Relaxed crystal structures

Zn2SnO4 (Fd-3m), relaxed in r2SCAN:
{"group": "Fd-3m", "origin": 2, "cell": {"a": 8.639}, "sites": [["Sn", "8a", 0.125, 0.125, 0.125], ["Zn", "16d", 0.5, 0.5, 0.5], ["O", "32e", 0.2569, 0.2569, 0.2569]]}
